Relaxed structures: Pnma PtSi(011) on Fm-3m TaN(100)

3 cells of PtSi(011) on 12 of TaN(100), with [01-1] along [01-3]; the film is strained by +3.7% and −4.6% in the plane and +0.8% along its normal. The learned potential PET-MAD placed the film on the substrate, for up to three pairs of terminations. DFT then relaxed up to 6 Å on each side of the interface, with the rest of the substrate held and the rest of the film rigid, and the same atoms of each slab alone.

The interface (72 N, 48 Pt, 48 Si and 72 Ta atoms), relaxed in r2SCAN+rVV10:
240
Lattice="3.1032 6.2063 0 -15.5158 6.2063 0 0 0 38.4" pbc="T T F"
N -6.484 3.003 6.869
N -3.381 3.003 6.869
N -0.277 3.003 6.869
N -12.69 6.106 6.869
N -9.587 6.106 6.869
N -6.484 6.106 6.869
N -3.381 6.106 6.869
N -0.277 6.106 6.869
N 2.826 6.106 6.869
N -12.69 9.209 6.869
N -9.587 9.209 6.869
N -6.484 9.209 6.869
Ta -1.831 1.448 7.23
Ta -11.14 4.551 7.23
Ta -8.037 4.551 7.23
Ta -4.934 4.551 7.23
Ta -1.831 4.551 7.23
Ta 1.272 4.551 7.23
Ta -14.243 7.654 7.23
Ta -11.14 7.654 7.23
Ta -8.037 7.654 7.23
Ta -4.934 7.654 7.23
Ta -1.831 7.654 7.23
Ta -11.14 10.757 7.23
Ta -6.444 3.025 9.155
Ta -3.341 3.025 9.155
Ta -0.238 3.025 9.155
Ta -12.65 6.128 9.155
Ta -9.547 6.128 9.155
Ta -6.444 6.128 9.155
Ta -3.341 6.128 9.155
Ta -0.238 6.128 9.155
Ta 2.865 6.128 9.155
Ta -12.65 9.231 9.155
Ta -9.547 9.231 9.155
Ta -6.444 9.231 9.155
N -1.789 1.476 9.406
N -11.098 4.58 9.406
N -7.995 4.58 9.406
N -4.892 4.58 9.406
N -1.789 4.58 9.406
N 1.314 4.58 9.406
N -14.201 7.683 9.406
N -11.098 7.683 9.406
N -7.995 7.683 9.406
N -4.892 7.683 9.406
N -1.789 7.683 9.406
N -11.098 10.786 9.406
N -6.507 3.011 11.41
N -3.404 3.011 11.41
N -0.301 3.011 11.41
N -12.713 6.114 11.41
N -9.61 6.114 11.41
N -6.507 6.114 11.41
N -3.404 6.114 11.41
N -0.301 6.114 11.41
N 2.802 6.114 11.41
N -12.713 9.217 11.41
N -9.61 9.217 11.41
N -6.507 9.217 11.41
Ta -1.844 1.462 11.621
Ta -11.154 4.565 11.621
Ta -8.05 4.565 11.621
Ta -4.947 4.565 11.621
Ta -1.844 4.565 11.621
Ta 1.259 4.565 11.621
Ta -14.257 7.668 11.621
Ta -11.154 7.668 11.621
Ta -8.05 7.668 11.621
Ta -4.947 7.668 11.621
Ta -1.844 7.668 11.621
Ta -11.154 10.771 11.621
Ta 0.018 0.103 13.579
Ta -6.224 3.189 13.626
Ta -3.079 3.156 13.611
Ta -0.001 3.177 13.603
Ta -12.365 6.281 13.617
Ta -9.307 6.323 13.605
Ta -6.205 6.319 13.611
Ta -3.096 6.311 13.574
Ta 0.018 6.309 13.601
Ta -12.39 9.388 13.607
Ta -9.276 9.413 13.624
Ta -6.217 9.397 13.628
N -4.659 4.731 13.819
N 1.543 4.731 13.831
N -1.549 1.63 13.928
N -7.773 4.748 13.902
N -1.552 4.742 13.874
N -13.95 7.838 13.861
N -1.55 7.847 13.869
N -10.85 7.857 13.924
N -4.676 7.854 13.919
N -10.855 10.948 13.899
N -10.853 4.746 14
N -7.778 7.844 13.983
N -0.067 0.05 15.746
N -3.224 6.319 15.713
N -9.395 6.318 15.841
N -12.485 9.225 15.83
N -3.231 3.079 15.881
N -6.257 3.219 15.87
N -0.005 3.188 15.939
N -12.456 6.193 15.936
N -6.267 6.211 15.919
N -0.033 6.208 15.944
N -6.318 9.31 15.902
Ta 1.668 4.674 16.015
Ta -4.611 4.76 16.013
Ta -14.05 7.654 16.046
N -9.303 9.384 16.023
Ta -7.961 4.71 16.117
Ta -1.727 4.703 16.063
Ta -1.71 7.709 16.061
Ta -10.996 10.857 16.104
Ta -1.592 1.627 16.154
Ta -10.837 4.733 16.243
Ta -7.806 7.729 16.226
Ta -10.88 7.815 16.186
Ta -4.741 7.833 16.161
Ta -0.062 0.107 18.105
N -4.687 4.575 18.107
N 1.45 4.692 18.097
Ta -3.083 6.109 18.098
Ta -6.149 6.188 18.14
Ta 0.01 6.346 18.087
N -14.005 7.922 18.144
Ta -12.394 9.419 18.148
Ta -6.25 2.958 18.158
Ta -3.005 3.092 18.204
Ta -0.175 3.088 18.189
Ta -9.222 6.195 18.167
Ta -12.412 6.465 18.167
N -1.526 7.777 18.233
Ta -6.017 9.263 18.218
N -7.64 4.653 18.288
N -1.469 4.723 18.277
Ta -9.614 9.404 18.295
N -10.863 11.087 18.314
N -1.593 1.539 18.446
N -4.614 7.641 18.441
N -7.778 7.886 18.444
N -10.857 4.697 18.499
N -10.86 7.8 18.455
Si -7.939 7.827 20.244
Si -10.642 4.754 20.302
Si -0.074 0.538 20.604
Si -5.334 2.838 20.598
Si -2.982 5.644 20.589
Si -13.221 9.653 20.594
Pt -8.099 5.645 21.054
Pt -3.013 3.341 21.22
Pt -6.234 9.235 21.242
Pt -9.264 9.476 21.207
Pt -0.097 2.865 21.295
Pt 1.106 5.389 21.478
Pt -10.55 6.807 21.53
Pt -13.361 7.387 21.456
Pt -1.17 7.032 21.642
Pt -4 7.562 21.565
Pt -5.27 5.018 21.682
Pt -11.575 11.093 21.837
Si -1.92 1.449 22.261
Si -7.194 3.667 22.339
Si -1.213 4.747 22.301
Si -6.368 7.011 22.26
Si -12.327 5.42 22.362
Si -11.512 8.802 22.393
Si -8.937 6.083 23.282
Si -3.766 4.045 23.445
Si -8.14 9.453 23.427
Si -14.138 8.145 23.529
Si 2.232 5.325 23.564
Si -2.933 7.411 23.594
Pt -8.983 3.913 24.233
Pt 0.378 3.895 24.282
Pt -9.941 7.957 24.296
Pt -3.788 1.833 24.365
Pt -14.131 5.928 24.432
Pt -4.795 5.958 24.402
Pt -0.974 1.327 24.602
Pt -1.937 5.439 24.648
Pt -7.119 7.516 24.573
Pt -6.176 3.391 24.674
Pt -11.337 5.378 24.679
Pt -12.278 9.534 24.693
Si -2.026 3.232 25.532
Si -7.231 5.323 25.513
Si 0.304 6.059 25.495
Si -4.907 8.149 25.499
Si -10.03 10.131 25.499
Si -12.356 7.33 25.552
Si -4.605 2.392 26.533
Si 1.316 3.712 26.549
Si -9.777 4.461 26.533
Si -3.856 5.781 26.549
Si -14.948 6.53 26.533
Si -9.028 7.85 26.549
Pt -0.518 2.261 27.4
Pt -5.69 4.33 27.4
Pt -10.862 6.399 27.4
Pt -1.62 6.389 27.434
Pt -6.792 8.457 27.434
Pt -11.964 10.526 27.434
Pt -2.883 3.808 27.745
Pt -8.055 5.877 27.745
Pt 1.224 5.86 27.74
Pt -13.227 7.946 27.745
Pt -3.947 7.929 27.74
Pt -9.119 9.998 27.74
Si -2.904 1.586 28.634
Si -8.075 3.654 28.634
Si -0.633 4.426 28.6
Si -13.247 5.723 28.634
Si -5.805 6.495 28.6
Si -10.977 8.564 28.6
Si 0.46 2.115 29.703
Si -4.712 4.184 29.703
Si -9.883 6.253 29.703
Si -2.406 7.024 29.713
Si -7.578 9.092 29.713
Si -12.75 11.161 29.713
Pt -1.412 0.715 30.468
Pt -6.584 2.784 30.468
Pt -2.411 4.781 30.508
Pt -11.755 4.852 30.468
Pt -7.583 6.85 30.508
Pt -12.755 8.919 30.508
Pt 0.434 4.328 30.709
Pt -4.738 6.397 30.709
Pt -9.91 8.466 30.709
Pt -3.71 2.244 30.762
Pt -8.882 4.313 30.762
Pt -14.054 6.382 30.762
Si -1.36 2.841 31.55
Si -6.532 4.91 31.55
Si -0.697 6.228 31.596
Si -11.704 6.979 31.55
Si -5.869 8.296 31.596
Si -11.041 10.365 31.596

The strained slab of Pnma PtSi(011) alone (48 Pt and 48 Si atoms), relaxed in r2SCAN+rVV10:
96
Lattice="3.1032 6.2063 0 -15.5158 6.2063 0 0 0 25.6" pbc="T T F"
Si -0.387 0.499 7.19
Si -5.559 2.568 7.19
Si -10.731 4.637 7.19
Si -3.231 5.378 7.171
Si -8.403 7.447 7.171
Si -13.575 9.516 7.171
Pt -3.266 3.173 8.12
Pt -8.438 5.242 8.12
Pt -13.61 7.311 8.12
Pt 0.903 5.22 8.166
Pt -4.269 7.289 8.166
Pt -9.441 9.357 8.166
Pt -0.372 2.663 8.344
Pt -5.544 4.732 8.344
Pt -10.716 6.801 8.344
Pt -1.445 6.864 8.333
Pt -6.617 8.932 8.333
Pt -11.789 11.001 8.333
Si -2.227 1.24 9.086
Si -7.399 3.308 9.086
Si -1.442 4.625 9.077
Si -12.571 5.377 9.086
Si -6.614 6.693 9.077
Si -11.786 8.762 9.077
Si -4.069 3.862 10.211
Si 2.009 5.157 10.238
Si -9.24 5.93 10.211
Si -3.163 7.226 10.238
Si -14.412 7.999 10.211
Si -8.335 9.295 10.238
Pt -4.051 1.653 11.118
Pt -9.223 3.722 11.118
Pt 0.154 3.736 11.103
Pt -14.395 5.791 11.118
Pt -5.018 5.804 11.103
Pt -10.19 7.873 11.103
Pt -1.231 1.141 11.408
Pt -6.403 3.21 11.408
Pt -11.575 5.279 11.408
Pt -2.183 5.267 11.401
Pt -7.355 7.335 11.401
Pt -12.527 9.404 11.401
Si -2.276 3.066 12.285
Si -7.448 5.135 12.285
Si 0.057 5.893 12.258
Si -12.62 7.204 12.285
Si -5.114 7.962 12.258
Si -10.287 10.03 12.258
Si -4.84 2.243 13.291
Si 1.08 3.564 13.308
Si -10.012 4.312 13.291
Si -4.092 5.632 13.308
Si -15.184 6.381 13.291
Si -9.264 7.701 13.308
Pt -0.754 2.112 14.159
Pt -5.925 4.181 14.159
Pt -11.097 6.25 14.159
Pt -1.856 6.24 14.193
Pt -7.028 8.309 14.193
Pt -12.2 10.377 14.193
Pt -3.119 3.659 14.504
Pt -8.291 5.728 14.504
Pt 0.989 5.711 14.498
Pt -13.463 7.797 14.504
Pt -4.183 7.78 14.498
Pt -9.355 9.849 14.498
Si -3.139 1.437 15.392
Si -8.311 3.505 15.392
Si -0.869 4.277 15.358
Si -13.483 5.574 15.392
Si -6.041 6.346 15.358
Si -11.213 8.415 15.358
Si 0.225 1.966 16.462
Si -4.947 4.035 16.462
Si -10.119 6.104 16.462
Si -2.642 6.875 16.472
Si -7.814 8.944 16.472
Si -12.986 11.012 16.472
Pt 1.456 6.772 17.227
Pt -3.716 8.841 17.227
Pt -8.888 10.91 17.227
Pt -2.647 4.632 17.267
Pt -7.818 6.701 17.267
Pt -12.991 8.77 17.267
Pt -3.945 2.095 17.521
Pt -9.117 4.164 17.521
Pt 0.198 4.179 17.468
Pt -14.289 6.233 17.521
Pt -4.974 6.248 17.468
Pt -10.146 8.317 17.468
Si -1.596 2.692 18.309
Si -6.768 4.761 18.309
Si -11.94 6.83 18.309
Si -0.932 6.079 18.354
Si -6.104 8.148 18.354
Si -11.276 10.216 18.354
